Relaxed crystal structures

Sc2Ir6C (Fm-3m), relaxed in r2SCAN:
{"group": "Fm-3m", "cell": {"a": 7.982}, "sites": [["Sc", "8c", 0.25, 0.25, 0.25], ["Ir", "24e", 0.2566, 0, 0], ["C", "4a", 0, 0, 0]]}

CrCoIr2 (Pmmn), relaxed in r2SCAN:
{"group": "Pmmn", "origin": 2, "cell": {"a": 4.226, "b": 5.457, "c": 4.514}, "sites": [["Cr", "2a", 0.25, 0.25, 0.1777], ["Co", "2b", 0.25, 0.75, 0.1708], ["Ir", "4e", 0.25, 0.0035, 0.6844]]}

CrCoIr2 (Pmmn), relaxed in PBEsol:
{"group": "Pmmn", "origin": 2, "cell": {"a": 4.118, "b": 5.305, "c": 4.506}, "sites": [["Cr", "2a", 0.25, 0.25, 0.1635], ["Co", "2b", 0.25, 0.75, 0.1606], ["Ir", "4e", 0.25, 0.0026, 0.6819]]}

SrIr3Ge2 (P6/mmm), relaxed in r2SCAN:
{"group": "P6/mmm", "cell": {"a": 5.711, "c": 3.767}, "sites": [["Sr", "1a", 0, 0, 0], ["Ir", "3g", 0.5, 0, 0.5], ["Ge", "2c", "1/3", "2/3", 0]]}

CrCoIr2 (Pmm2), relaxed in r2SCAN:
{"group": "Pmm2", "cell": {"a": 2.739, "b": 4.197, "c": 4.525}, "sites": [["Cr", "1a", 0, 0, 0.175], ["Co", "1b", 0, 0.5, 0.8368], ["Ir", "1c", 0.5, 0, 0.6897], ["Ir", "1d", 0.5, 0.5, 0.3257]]}
